Relaxed surfaces of BO2H (Pca21)

Miller indices refer to the conventional cell with roughly a = 4.6 Å, b = 5.8 Å, c = 4.1 Å. A slab's termination, or an adsorbate's site, needn't be the most stable one. Unless it was free, the lattice is the bulk crystal's, which may come from another functional.

A (010) slab (8 B, 8 H and 16 O atoms), relaxed in r2SCAN:
32
Lattice="4.1423 0 0 0 4.6374 0 0 0 24.0775" pbc="T T F"
O 2.615 0.638 6.422
O 0.544 1.68 6.422
B 3.92 0.638 6.818
B 1.849 1.681 6.818
O 2.31 2.646 7.661
O 0.239 4.31 7.661
H 1.617 3.33 7.803
H 3.688 3.626 7.803
H 1.095 0.08 9.559
H 3.167 2.238 9.559
O 3.985 2.351 10.055
O 1.914 4.605 10.055
B 3.738 2.73 11.369
B 1.667 4.227 11.369
O 2.303 2.882 11.717
O 0.232 4.074 11.717
O 2.303 0.563 12.36
O 0.232 1.756 12.36
B 3.738 0.411 12.708
B 1.667 1.908 12.708
O 3.985 0.032 14.022
O 1.914 2.287 14.022
H 1.095 2.399 14.519
H 3.167 4.557 14.519
H 1.617 1.011 16.275
H 3.688 1.307 16.275
O 2.31 0.327 16.417
O 0.239 1.991 16.417
B 3.92 2.957 17.26
B 1.849 3.999 17.26
O 2.615 2.957 17.655
O 0.544 3.999 17.655

A (210) slab (20 B, 20 H and 40 O atoms), relaxed in r2SCAN:
80
Lattice="4.1423 0 0 0 12.4253 0 0 0 23.8729" pbc="T T F"
O 2.312 7.754 5.924
H 3.279 7.773 5.989
O 3.993 2.303 6.805
H 3.441 3.075 6.965
B 1.727 7.313 7.035
O 0.397 7.143 7.092
O 0.327 0.086 7.462
B 3.836 1.315 7.744
B 1.596 12.313 7.833
O 2.119 11.079 8.007
H 1.392 10.429 8.091
O 2.378 1.049 8.153
B 3.905 6.562 8.222
O 2.447 6.996 8.248
O 4.087 5.181 8.303
H 1.298 3.932 8.509
O 2.066 3.395 8.78
H 3.393 4.678 8.765
H 3.45 10.248 8.803
O 0.012 9.595 8.984
B 1.747 2.086 9.123
O 0.31 1.799 9.177
O 0.35 7.302 9.486
B 1.792 7.088 9.68
B 3.88 8.603 9.917
O 2.431 8.36 10.207
B 3.849 1.261 10.42
O 2.403 1.649 10.436
O 2.098 5.977 10.445
O 4.103 12.316 10.54
H 1.341 5.379 10.627
H 1.294 11.131 10.811
H 3.372 11.772 10.89
H 3.406 5.035 11.05
O 2.055 10.592 11.105
O 0 4.406 11.199
O 0.354 8.882 11.295
B 1.795 9.241 11.291
O 0.333 2.067 11.565
B 1.784 1.838 11.807
B 3.855 3.354 12.065
O 2.404 3.126 12.308
B 3.867 8.376 12.582
O 2.425 8.735 12.578
O 2.071 0.786 12.674
H 1.335 0.158 12.823
O 4.127 7.026 12.768
H 1.301 5.846 12.983
H 3.365 6.487 13.062
H 3.412 12.238 13.246
O 2.032 5.302 13.333
O 0.332 3.544 13.437
O 0.027 11.641 13.428
B 1.778 3.932 13.453
O 0.36 9.258 13.666
B 1.808 9.015 13.956
B 3.863 10.53 14.193
O 2.421 10.316 14.387
B 3.818 3.106 14.75
O 2.381 3.393 14.696
O 2.083 8.023 14.889
H 1.322 0.515 15.108
O 4.137 1.798 15.093
H 1.379 7.37 15.07
H 3.369 1.261 15.364
O 2.016 0.011 15.57
O 0.376 10.621 15.625
O 0.307 4.143 15.72
B 1.834 11.056 15.651
H 3.463 7.188 15.782
O 0.048 6.539 15.866
B 3.667 5.304 16.04
B 1.765 3.877 16.129
O 2.398 5.106 16.411
B 3.798 10.305 16.838
O 2.468 10.474 16.781
H 1.37 2.118 16.908
O 1.922 2.889 17.068
H 1.207 9.845 17.884
O 0.24 9.863 17.949

A (100) slab (12 B, 12 H and 24 O atoms), relaxed in r2SCAN:
48
Lattice="4.1423 0 0 0 5.7637 0 0 0 25.8929" pbc="T T F"
H 1.429 2.654 6.442
O 0.357 0.486 6.697
O 2.138 2.028 6.68
O 4.083 3.945 6.946
B 1.623 0.819 6.97
H 3.424 3.268 7.163
B 3.873 5.224 7.438
O 2.409 5.602 7.691
O 0.335 5.352 8.937
B 1.773 5.062 9.022
H 1.323 3.127 9.204
O 2.087 3.731 9.252
O 4.124 1.885 9.439
H 3.406 2.534 9.572
B 3.866 0.581 9.866
O 2.42 0.234 10.034
O 0.347 0.281 11.237
B 1.79 0.61 11.372
H 1.309 2.546 11.634
O 2.056 1.925 11.734
O 4.12 3.751 11.794
H 3.384 3.118 11.914
B 3.862 5.056 12.193
O 2.421 5.397 12.348
O 0.349 5.397 13.545
B 1.791 5.056 13.7
H 1.313 3.118 13.979
O 2.048 3.751 14.099
O 4.128 1.925 14.159
H 3.38 2.546 14.259
B 3.861 0.61 14.521
O 2.418 0.281 14.656
O 0.349 0.234 15.859
B 1.795 0.581 16.027
H 1.335 2.534 16.321
O 2.053 1.885 16.454
O 0.016 3.731 16.641
H 3.394 3.127 16.689
B 3.845 5.062 16.871
O 2.406 5.352 16.956
O 0.338 5.602 18.202
B 1.802 5.224 18.455
H 1.352 3.268 18.73
B 3.695 0.819 18.923
O 2.012 3.945 18.947
O 2.429 0.486 19.196
O 0.067 2.028 19.213
H 3.5 2.654 19.451
